Relaxed crystal structures

Cr2Ti2O7 (P-1), relaxed in r2SCAN+U:
{"group": "P-1", "cell": {"a": 5.488, "b": 7.149, "c": 6.805, "alpha": 63.93, "beta": 103.36, "gamma": 109}, "sites": [["Ti", "2i", 0.2093, 0.0875, 0.145], ["Ti", "2i", 0.225, 0.6007, 0.1202], ["Cr", "2i", 0.6804, 0.2297, 0.4171], ["Cr", "2i", 0.6714, 0.73, 0.4095], ["O", "2i", 0.1044, 0.8526, 0.0265], ["O", "2i", 0.5824, 0.7369, 0.1098], ["O", "2i", 0.8617, 0.415, 0.1567], ["O", "2i", 0.3301, 0.3024, 0.2754], ["O", "2i", 0.5237, 0.9822, 0.3252], ["O", "2i", 0.0344, 0.8766, 0.3916], ["O", "2i", 0.2892, 0.5679, 0.4407]]}

Cr2Ti2O7 (P-1), relaxed in r2SCAN+U:
{"group": "P-1", "cell": {"a": 5.57, "b": 7.054, "c": 6.777, "alpha": 63.87, "beta": 103.75, "gamma": 108.3}, "sites": [["Cr", "2i", 0.219, 0.0821, 0.1388], ["Ti", "2i", 0.2169, 0.6014, 0.1196], ["Cr", "2i", 0.6704, 0.2324, 0.4115], ["Ti", "2i", 0.7035, 0.7437, 0.3995], ["O", "2i", 0.1058, 0.8522, 0.0273], ["O", "2i", 0.5807, 0.7355, 0.1181], ["O", "2i", 0.8621, 0.4178, 0.1571], ["O", "2i", 0.3316, 0.3014, 0.2818], ["O", "2i", 0.5264, 0.9769, 0.3296], ["O", "2i", 0.037, 0.8735, 0.3972], ["O", "2i", 0.2852, 0.5597, 0.4459]]}

Cr2Ti3GeO11 (P-1), relaxed in r2SCAN+U:
{"group": "P-1", "cell": {"a": 5.493, "b": 7.039, "c": 9.548, "alpha": 89.73, "beta": 99.78, "gamma": 108.29}, "sites": [["Ge", "2i", 0.2264, 0.1395, 0.0851], ["Cr", "2i", 0.6889, 0.4213, 0.2638], ["Cr", "2i", 0.1669, 0.6916, 0.4421], ["Ti", "2i", 0.2262, 0.6319, 0.0893], ["Ti", "2i", 0.682, 0.9285, 0.2552], ["Ti", "2i", 0.1928, 0.199, 0.4358], ["O", "2i", 0.0964, 0.8659, 0.0261], ["O", "2i", 0.5958, 0.7984, 0.0747], ["O", "2i", 0.8803, 0.4831, 0.1046], ["O", "2i", 0.3522, 0.409, 0.1478], ["O", "2i", 0.5477, 0.1379, 0.1959], ["O", "2i", 0.0556, 0.0769, 0.2521], ["O", "2i", 0.3426, 0.7587, 0.2792], ["O", "2i", 0.8183, 0.7061, 0.3561], ["O", "2i", 0.0117, 0.4014, 0.391], ["O", "2i", 0.5265, 0.3327, 0.4323], ["O", "2i", 0.7796, 0.0365, 0.4642]]}

Cr4Ti5GeO18 (P-1), relaxed in HSEsol:
{"group": "P-1", "cell": {"a": 5.458, "b": 6.947, "c": 8.266, "alpha": 109.9, "beta": 74.53, "gamma": 108.15}, "sites": [["Ge", "1a", 0, 0, 0], ["Cr", "2i", 0.3418, 0.3427, 0.2144], ["Cr", "2i", 0.7047, 0.6727, 0.4306], ["Ti", "1c", 0, 0.5, 0], ["Ti", "2i", 0.3438, 0.8424, 0.2014], ["Ti", "2i", 0.7344, 0.1771, 0.4224], ["O", "2i", 0.0801, 0.2908, 0.0747], ["O", "2i", 0.6331, 0.3528, 0.0163], ["O", "2i", 0.2532, 0.0365, 0.1307], ["O", "2i", 0.718, 0.9904, 0.2009], ["O", "2i", 0.9881, 0.686, 0.2334], ["O", "2i", 0.4128, 0.6576, 0.3258], ["O", "2i", 0.5826, 0.3645, 0.3673], ["O", "2i", 0.0697, 0.3083, 0.4176], ["O", "2i", 0.3046, 0.0242, 0.4557]]}

Cr2Ti2O7 (P-1), relaxed in HSEsol:
{"group": "P-1", "cell": {"a": 5.496, "b": 6.948, "c": 6.724, "alpha": 64.61, "beta": 104.11, "gamma": 108.7}, "sites": [["Ti", "2i", 0.2207, 0.1024, 0.1156], ["Cr", "2i", 0.2219, 0.5842, 0.1375], ["Ti", "2i", 0.7111, 0.2361, 0.4069], ["Cr", "2i", 0.6673, 0.7323, 0.411], ["O", "2i", 0.0999, 0.8502, 0.0302], ["O", "2i", 0.583, 0.7369, 0.1135], ["O", "2i", 0.8613, 0.4156, 0.1608], ["O", "2i", 0.3305, 0.2997, 0.276], ["O", "2i", 0.5252, 0.9882, 0.3237], ["O", "2i", 0.034, 0.8704, 0.398], ["O", "2i", 0.2973, 0.5722, 0.4464]]}

Cr4Ti5SiO18 (P-1), relaxed in r2SCAN+U:
{"group": "P-1", "cell": {"a": 5.485, "b": 6.974, "c": 8.311, "alpha": 109.82, "beta": 74.6, "gamma": 108.03}, "sites": [["Si", "1a", 0, 0, 0], ["Cr", "2i", 0.336, 0.3392, 0.2108], ["Cr", "2i", 0.7046, 0.6716, 0.4298], ["Ti", "1c", 0, 0.5, 0], ["Ti", "2i", 0.346, 0.8439, 0.2], ["Ti", "2i", 0.7351, 0.1751, 0.4187], ["O", "2i", 0.0716, 0.2767, 0.0682], ["O", "2i", 0.6307, 0.3556, 0.0162], ["O", "2i", 0.2377, 0.0301, 0.1239], ["O", "2i", 0.7267, 0.9906, 0.1934], ["O", "2i", 0.9894, 0.6833, 0.2341], ["O", "2i", 0.4125, 0.6571, 0.3245], ["O", "2i", 0.5815, 0.3628, 0.3651], ["O", "2i", 0.0698, 0.3095, 0.4173], ["O", "2i", 0.3054, 0.0245, 0.4543]]}

CrNbO4 (P-1), relaxed in HSEsol:
{"group": "P-1", "cell": {"a": 4.533, "b": 5.514, "c": 7.651, "alpha": 77.82, "beta": 89.57, "gamma": 90.07}, "sites": [["Nb", "1a", 0, 0, 0], ["Nb", "2i", 0.9895, 0.2283, 0.3392], ["Cr", "1e", 0.5, 0.5, 0], ["Cr", "2i", 0.4982, 0.7, 0.3307], ["O", "2i", 0.216, 0.2394, 0.1115], ["O", "2i", 0.7775, 0.9623, 0.2242], ["O", "2i", 0.2833, 0.74, 0.1088], ["O", "2i", 0.7233, 0.4657, 0.2222], ["O", "2i", 0.2297, 0.903, 0.4464], ["O", "2i", 0.269, 0.4033, 0.4461]]}

Cr4Ti5GeO18 (P1), relaxed in HSEsol:
{"group": "P1", "cell": {"a": 5.461, "b": 6.966, "c": 8.261, "alpha": 110.03, "beta": 74.4, "gamma": 108.14}, "sites": [["Cr", "1a", 0, 0, 0], ["Ge", "1a", 0.3436, 0.3454, 0.208], ["Cr", "1a", 0.6591, 0.6547, 0.7837], ["Cr", "1a", 0.7066, 0.6708, 0.4289], ["Cr", "1a", 0.2947, 0.3244, 0.5696], ["Ti", "1a", 1.0036, 0.509, 0.9988], ["Ti", "1a", 0.3465, 0.8487, 0.2006], ["Ti", "1a", 0.6598, 0.1511, 0.798], ["Ti", "1a", 0.735, 0.1748, 0.4213], ["Ti", "1a", 0.2653, 0.8231, 0.5828], ["O", "1a", 0.0951, 0.3073, 0.0847], ["O", "1a", 0.9161, 0.6954, 0.9194], ["O", "1a", 0.6285, 0.351, 0.0234], ["O", "1a", 0.3665, 0.6509, 0.9822], ["O", "1a", 0.2695, 0.0492, 0.1373], ["O", "1a", 0.7358, 0.9579, 0.8642], ["O", "1a", 0.7142, 0.9887, 0.2051], ["O", "1a", 0.2861, 0.0097, 0.7955], ["O", "1a", 0.9895, 0.6923, 0.2336], ["O", "1a", 0.0116, 0.3085, 0.7677], ["O", "1a", 0.4166, 0.6405, 0.3142], ["O", "1a", 0.5893, 0.3402, 0.67], ["O", "1a", 0.5749, 0.3612, 0.3621], ["O", "1a", 0.4167, 0.6322, 0.6302], ["O", "1a", 0.0768, 0.3073, 0.4127], ["O", "1a", 0.9311, 0.689, 0.5795], ["O", "1a", 0.3061, 0.0199, 0.456], ["O", "1a", 0.6966, 0.9724, 0.5411]]}

Cr4Ti5GeO18 (P1), relaxed in r2SCAN+U:
{"group": "P1", "cell": {"a": 5.522, "b": 7.044, "c": 8.357, "alpha": 110.05, "beta": 74.35, "gamma": 108.11}, "sites": [["Cr", "1a", 0, 0, 0], ["Ge", "1a", 0.3436, 0.345, 0.2076], ["Cr", "1a", 0.6588, 0.6549, 0.7839], ["Cr", "1a", 0.7067, 0.6705, 0.4281], ["Cr", "1a", 0.294, 0.3243, 0.5696], ["Ti", "1a", 0.0034, 0.5086, 0.9987], ["Ti", "1a", 0.3468, 0.8488, 0.2004], ["Ti", "1a", 0.6585, 0.1509, 0.798], ["Ti", "1a", 0.7358, 0.1749, 0.4212], ["Ti", "1a", 0.264, 0.8225, 0.5826], ["O", "1a", 0.0953, 0.3076, 0.0853], ["O", "1a", 0.9163, 0.6955, 0.9189], ["O", "1a", 0.6275, 0.3511, 0.0237], ["O", "1a", 0.3662, 0.6509, 0.9817], ["O", "1a", 0.2698, 0.0497, 0.1369], ["O", "1a", 0.7358, 0.958, 0.8645], ["O", "1a", 0.7144, 0.9883, 0.2047], ["O", "1a", 0.2856, 0.0096, 0.7956], ["O", "1a", 0.989, 0.6928, 0.2334], ["O", "1a", 0.0115, 0.3084, 0.7677], ["O", "1a", 0.4163, 0.6394, 0.3133], ["O", "1a", 0.589, 0.3401, 0.67], ["O", "1a", 0.5749, 0.3609, 0.3614], ["O", "1a", 0.4161, 0.632, 0.6301], ["O", "1a", 0.0776, 0.3077, 0.4123], ["O", "1a", 0.9298, 0.6881, 0.5792], ["O", "1a", 0.3054, 0.0193, 0.4559], ["O", "1a", 0.6971, 0.9726, 0.5407]]}

Cr4Ti5GeO18 (P1), relaxed in r2SCANh:
{"group": "P1", "cell": {"a": 5.499, "b": 7.016, "c": 8.323, "alpha": 110.03, "beta": 74.44, "gamma": 108.13}, "sites": [["Cr", "1a", 0, 0, 0], ["Ge", "1a", 0.3441, 0.345, 0.2074], ["Cr", "1a", 0.6586, 0.6546, 0.7837], ["Cr", "1a", 0.7064, 0.6704, 0.4281], ["Cr", "1a", 0.2942, 0.324, 0.5693], ["Ti", "1a", 0.0038, 0.5089, 0.9986], ["Ti", "1a", 0.3461, 0.8486, 0.2006], ["Ti", "1a", 0.66, 0.1513, 0.798], ["Ti", "1a", 0.7359, 0.1744, 0.421], ["Ti", "1a", 0.2641, 0.823, 0.583], ["O", "1a", 0.0961, 0.3073, 0.0845], ["O", "1a", 0.9159, 0.6951, 0.9194], ["O", "1a", 0.6279, 0.3503, 0.0233], ["O", "1a", 0.3661, 0.6512, 0.9819], ["O", "1a", 0.2699, 0.0493, 0.1373], ["O", "1a", 0.7358, 0.9581, 0.864], ["O", "1a", 0.714, 0.9885, 0.205], ["O", "1a", 0.2857, 0.0092, 0.7953], ["O", "1a", 0.9888, 0.692, 0.2332], ["O", "1a", 0.0116, 0.3084, 0.7675], ["O", "1a", 0.4166, 0.6389, 0.3127], ["O", "1a", 0.5888, 0.3402, 0.6699], ["O", "1a", 0.5745, 0.3605, 0.3613], ["O", "1a", 0.4162, 0.6319, 0.6297], ["O", "1a", 0.0768, 0.307, 0.4118], ["O", "1a", 0.9305, 0.6885, 0.5794], ["O", "1a", 0.3044, 0.0186, 0.4559], ["O", "1a", 0.6975, 0.9726, 0.5405]]}

Cr4Ti5GeO18 (P-1), relaxed in r2SCAN+U:
{"group": "P-1", "cell": {"a": 5.517, "b": 7.025, "c": 8.363, "alpha": 109.92, "beta": 74.48, "gamma": 108.1}, "sites": [["Ge", "1a", 0, 0, 0], ["Cr", "2i", 0.3416, 0.3422, 0.2139], ["Cr", "2i", 0.705, 0.6726, 0.4302], ["Ti", "1c", 0, 0.5, 0], ["Ti", "2i", 0.3443, 0.8425, 0.2014], ["Ti", "2i", 0.7352, 0.1772, 0.4221], ["O", "2i", 0.079, 0.29, 0.0748], ["O", "2i", 0.6328, 0.3535, 0.0163], ["O", "2i", 0.2528, 0.0361, 0.1299], ["O", "2i", 0.7187, 0.9901, 0.2004], ["O", "2i", 0.9879, 0.686, 0.2334], ["O", "2i", 0.4127, 0.6574, 0.3256], ["O", "2i", 0.583, 0.3643, 0.367], ["O", "2i", 0.0706, 0.3089, 0.4178], ["O", "2i", 0.3041, 0.024, 0.4559]]}
